Relaxed crystal structures

TiV5C3 (C2/m), relaxed in r2SCAN+rVV10:
{"group": "C2/m", "cell": {"a": 9.072, "b": 6.652, "c": 7.421, "beta": 115}, "sites": [["Ti", "4i", 0.1032, 0, 0.3052], ["V", "4g", 0, 0.2978, 0], ["V", "4i", 0.2348, 0, 0.0298], ["V", "4i", 0.4304, 0, 0.6347], ["V", "8j", 0.1633, 0.2026, 0.6719], ["C", "2a", 0, 0, 0], ["C", "2c", 0, 0, 0.5], ["C", "4i", 0.333, 0, 0.8337], ["C", "4i", 0.3403, 0, 0.3336]]}

KBC7 (P-6m2), relaxed in r2SCAN+rVV10:
{"group": "P-6m2", "cell": {"a": 5.044, "c": 5.28}, "sites": [["K", "1b", 0, 0, 0.5], ["B", "1c", "1/3", "2/3", 0], ["C", "1e", "2/3", "1/3", 0], ["C", "3j", 0.1628, 0.8372, 0], ["C", "3j", 0.8347, 0.1653, 0]]}

CsKC8 (P-3m1), relaxed in r2SCAN+rVV10:
{"group": "P-3m1", "cell": {"a": 4.947, "c": 19.836}, "sites": [["Cs", "2d", "1/3", "2/3", 0.1181], ["K", "2d", "1/3", "2/3", 0.4068], ["C", "2c", 0, 0, 0.268], ["C", "2d", "2/3", "1/3", 0.268], ["C", "6i", 0.5, 0.5, 0.2687], ["C", "6i", 0.1667, 0.8333, 0.2687]]}

CsAuC8 (Pmmm), relaxed in r2SCAN+rVV10:
{"group": "Pmmm", "cell": {"a": 4.271, "b": 4.929, "c": 6.849}, "sites": [["Cs", "1a", 0, 0, 0], ["Au", "1f", 0.5, 0.5, 0], ["C", "2j", 0.3331, 0, 0.5], ["C", "2l", 0.3335, 0.5, 0.5], ["C", "4z", 0.1668, 0.2504, 0.5]]}

CsC8Te (C2/m), relaxed in r2SCAN+rVV10:
{"group": "C2/m", "cell": {"a": 9.844, "b": 8.514, "c": 9.109, "beta": 98.75}, "sites": [["Te", "4g", 0, 0.1605, 0], ["Cs", "4i", 0.703, 0, 0.147], ["C", "4h", 0, 0.1666, 0.5], ["C", "4h", 0, 0.3332, 0.5], ["C", "8j", 0.2497, 0.1667, 0.498], ["C", "8j", 0.1246, 0.0834, 0.4978], ["C", "8j", 0.3748, 0.0834, 0.4978]]}

CsC8Te (P-1), relaxed in r2SCAN+rVV10:
{"group": "P-1", "cell": {"a": 6.48, "b": 6.497, "c": 9.316, "alpha": 87.2, "beta": 78.67, "gamma": 81.65}, "sites": [["Cs", "2i", 0.1403, 0.2307, 0.3641], ["C", "2i", 0.0416, 0.2085, 0.9999], ["C", "2i", 0.0834, 0.4167, 0.0003], ["C", "2i", 0.167, 0.8331, 0.9996], ["C", "2i", 0.2084, 0.0416, 0.9996], ["C", "2i", 0.2915, 0.4585, 0.0009], ["C", "2i", 0.3334, 0.6665, 0.9997], ["C", "2i", 0.4167, 0.0835, 0.0002], ["C", "2i", 0.4581, 0.2918, 0.0012], ["Te", "2i", 0.474, 0.6552, 0.3953]]}

Cs2C14Te3 (P-1), relaxed in r2SCAN+rVV10:
{"group": "P-1", "cell": {"a": 6.505, "b": 6.516, "c": 10.598, "alpha": 96.19, "beta": 91.71, "gamma": 119.92}, "sites": [["Cs", "2i", 0.4257, 0.9161, 0.192], ["C", "2i", 0.0236, 0.619, 0.5002], ["C", "2i", 0.1189, 0.0954, 0.5002], ["C", "2i", 0.1667, 0.3333, 0.4999], ["C", "2i", 0.2617, 0.8095, 0.5004], ["C", "2i", 0.3094, 0.048, 0.5006], ["C", "2i", 0.4046, 0.5235, 0.4999], ["C", "2i", 0.4522, 0.7614, 0.4997], ["Te", "1a", 0, 0, 0], ["Te", "2i", 0.3231, 0.4631, 0.9105]]}

RbC8Te (C2/m), relaxed in r2SCAN+rVV10:
{"group": "C2/m", "cell": {"a": 9.847, "b": 8.498, "c": 8.193, "beta": 98.81}, "sites": [["Rb", "4i", 0.2048, 0, 0.6251], ["C", "4g", 0, 0.167, 0], ["C", "4g", 0, 0.3334, 0], ["C", "8j", 0.1251, 0.0835, 0.0014], ["C", "8j", 0.1247, 0.4166, 0.9986], ["C", "8j", 0.2498, 0.3334, 0.9987], ["Te", "4h", 0, 0.3378, 0.5]]}

CsC8Te (P-1), relaxed in r2SCAN:
{"group": "P-1", "cell": {"a": 6.482, "b": 6.5, "c": 9.841, "alpha": 87.04, "beta": 79.42, "gamma": 81.65}, "sites": [["Cs", "2i", 0.1374, 0.2388, 0.3591], ["C", "2i", 0.0415, 0.2084, 1.0002], ["C", "2i", 0.0833, 0.4167, 0.0004], ["C", "2i", 0.1669, 0.8332, 0.9999], ["C", "2i", 0.2082, 0.0416, 1.0002], ["C", "2i", 0.2916, 0.4585, 0.0008], ["C", "2i", 0.3333, 0.6665, 1], ["C", "2i", 0.4166, 0.0835, 0.0003], ["C", "2i", 0.4582, 0.2918, 0.0007], ["Te", "2i", 0.4886, 0.6488, 0.3944]]}

CsC8Te (Pmmm), relaxed in r2SCAN+rVV10:
{"group": "Pmmm", "cell": {"a": 4.923, "b": 8.514, "c": 11.487}, "sites": [["Cs", "2q", 0, 0, 0.2146], ["Te", "2o", 0.5, 0.1616, 0], ["C", "2n", 0, 0.167, 0.5], ["C", "2n", 0, 0.3337, 0.5], ["C", "2p", 0.5, 0.167, 0.5], ["C", "2p", 0.5, 0.3336, 0.5], ["C", "4z", 0.2502, 0.0835, 0.5], ["C", "4z", 0.2501, 0.4167, 0.5]]}

CsC8Te (P-1), relaxed in r2SCAN+rVV10:
{"group": "P-1", "cell": {"a": 6.489, "b": 6.501, "c": 16.75, "alpha": 83.18, "beta": 87.57, "gamma": 81.74}, "sites": [["Cs", "2i", 0.8829, 0.4988, 0.3006], ["Cs", "2i", 0.7626, -0.0763, 0.4512], ["Te", "2i", 0.2443, -0.0395, 0.3179], ["Te", "2i", 0.3344, 0.6096, 0.4316], ["C", "2i", 0.699, 0.5153, 0.1012], ["C", "2i", 0.7406, 0.724, 0.101], ["C", "2i", 0.8241, 0.1401, 0.1012], ["C", "2i", 0.8658, 0.3484, 0.1012], ["C", "2i", 0.9492, 0.7657, 0.101], ["C", "2i", 0.991, -0.0261, 0.1007], ["C", "2i", 0.0744, 0.3902, 0.1011], ["C", "2i", 0.1159, 0.5987, 0.1011], ["C", "2i", 0.6157, 0.0986, 0.1012], ["C", "2i", 0.5738, 0.8906, 0.1009], ["C", "2i", 0.4905, 0.4735, 0.1014], ["C", "2i", 0.4491, 0.2652, 0.1013], ["C", "2i", 0.3658, 0.8489, 0.1004], ["C", "2i", 0.3242, 0.6406, 0.101], ["C", "2i", 0.241, 0.2234, 0.1008], ["C", "2i", 0.1992, 0.0155, 0.1003]]}

CsC8Te (P21/c), relaxed in r2SCAN+rVV10:
{"group": "P2_1/c", "cell": {"a": 9.669, "b": 8.486, "c": 9.818, "beta": 103.69}, "sites": [["Cs", "4e", 0.1321, 0.1443, 0.7083], ["Te", "4e", 0.1255, 0.9209, 0.0582], ["C", "4e", 0.5003, 0.1666, 0.0001], ["C", "4e", 0.5001, 0.3333, 0], ["C", "4e", 0.5016, 0.1666, 0.2503], ["C", "4e", 0.5005, 0.3334, 0.2502], ["C", "4e", 0.5017, 0.0834, 0.1253], ["C", "4e", 0.4998, 0.4167, 0.1249], ["C", "4e", 0.4993, 0.5834, 0.1248], ["C", "4e", 0.5009, 0.9167, 0.1251]]}
